Relaxed surfaces of La2Bi4O9 (C2)

Miller indices refer to the conventional cell with roughly a = 18.4 Å, b = 4.1 Å, c = 7.0 Å, beta = 97.9°. A slab's termination, or an adsorbate's site, needn't be the most stable one. Unless it was free, the lattice is the bulk crystal's, which may come from another functional.

A (100) slab (16 Bi, 8 La and 36 O atoms), relaxed in r2SCAN+rVV10 with the first 34 atoms held:
60
Lattice="4.0146 0 0 0 13.791 0 0 0 33.607" pbc="T T F"
La 0.001 4.565 12.198
La 0.001 11.46 12.198
La 2.009 1.083 12.426
La 2.009 7.979 12.426
O 2.032 3.483 13.191
O 2.032 10.378 13.191
O 4.01 6.762 13.288
O 4.01 13.657 13.288
O 0.036 4.483 14.899
O 0.036 11.378 14.899
O 1.821 1.201 14.974
O 1.821 8.096 14.974
Bi 2.006 3.489 15.293
Bi 2.006 10.385 15.293
Bi 0.122 6.728 15.423
Bi 0.122 13.624 15.423
O 1.754 5.648 16.803
O 1.754 12.544 16.803
Bi 0.122 4.568 18.184
Bi 0.122 11.463 18.184
Bi 2.006 0.911 18.314
Bi 2.006 7.807 18.314
O 1.821 3.2 18.633
O 1.821 10.095 18.633
O 0.036 6.813 18.708
O 0.036 13.709 18.708
O 4.01 4.535 20.319
O 4.01 11.43 20.319
O 2.032 0.918 20.416
O 2.032 7.813 20.416
La 2.009 3.317 21.181
La 2.009 10.213 21.181
La 0.001 6.731 21.409
La 0.001 13.627 21.409
O 0.004 13.765 8.772
Bi 2.018 12.797 9.191
Bi 0.005 2.023 9.288
Bi 2.012 5.828 9.291
Bi 0.005 9.113 9.356
O 0.002 4.94 9.655
O 2.02 8.034 9.691
O 4.001 11.146 9.726
O 2.013 1.25 9.787
O 2.011 12.67 11.304
O 0.007 2.224 11.404
O 2.011 5.758 11.358
O 0.011 8.99 11.436
O 0.007 2.177 22.203
O 0.011 9.202 22.171
O 2.011 12.434 22.249
O 2.011 5.522 22.302
O 2.013 3.151 23.82
O 4.001 7.046 23.881
O 2.02 10.158 23.916
O 0.002 13.252 23.952
Bi 0.005 2.378 24.319
Bi 0.005 9.079 24.251
Bi 2.012 12.364 24.316
Bi 2.018 5.394 24.416
O 0.004 4.426 24.835

A (100) slab (8 Bi, 4 La and 18 O atoms), relaxed in r2SCAN+rVV10 with the first 13 atoms held:
30
Lattice="4.0146 0 0 0 6.8955 0 0 0 32.2262" pbc="T T F"
La 0.001 4.565 12.198
La 2.009 1.083 12.426
O 2.032 3.483 13.191
O 4.01 6.762 13.288
O 0.036 4.483 14.899
O 1.821 1.201 14.974
Bi 2.006 3.489 15.293
Bi 0.122 6.728 15.423
O 1.754 5.648 16.803
Bi 0.122 4.568 18.184
Bi 2.006 0.911 18.314
O 1.821 3.2 18.633
O 0.036 6.813 18.708
O 0.014 6.873 9.017
Bi 2.087 5.856 9.203
Bi 0 2.126 9.433
O 3.908 4.31 9.685
O 2.016 1.411 9.833
O 2.008 5.777 11.298
O 0.013 2.163 11.545
O 4.014 4.546 20.346
O 2.03 0.909 20.437
La 2.02 3.306 21.154
La 4.011 6.746 21.393
O 0.063 2.241 22.162
O 1.962 5.524 22.33
O 2.094 3.128 23.848
O 3.69 0.116 23.951
Bi 0.006 2.198 24.249
Bi 2.219 5.342 24.378

A (100) slab (8 Bi, 4 La and 18 O atoms), relaxed in r2SCAN+rVV10 with the first 13 atoms held:
30
Lattice="4.0146 0 0 0 6.8955 0 0 0 32.2262" pbc="T T F"
La 0.001 4.565 12.198
La 2.009 1.083 12.426
O 2.032 3.483 13.191
O 4.01 6.762 13.288
O 0.036 4.483 14.899
O 1.821 1.201 14.974
Bi 2.006 3.489 15.293
Bi 0.122 6.728 15.423
O 1.754 5.648 16.803
Bi 0.122 4.568 18.184
Bi 2.006 0.911 18.314
O 1.821 3.2 18.633
O 0.036 6.813 18.708
O 0.006 6.858 9.093
Bi 2.016 5.846 9.211
Bi 0.005 2.122 9.437
O 0 4.314 9.667
O 2.012 1.414 9.835
O 2.012 5.768 11.3
O 0.006 2.168 11.546
O 0 4.547 20.344
O 2.03 0.907 20.438
La 2.02 3.306 21.154
La 4.01 6.745 21.394
O 0.064 2.25 22.165
O 1.962 5.513 22.334
O 3.651 0.136 23.92
O 2.088 3.129 23.86
Bi 4.005 2.188 24.25
Bi 2.218 5.331 24.383
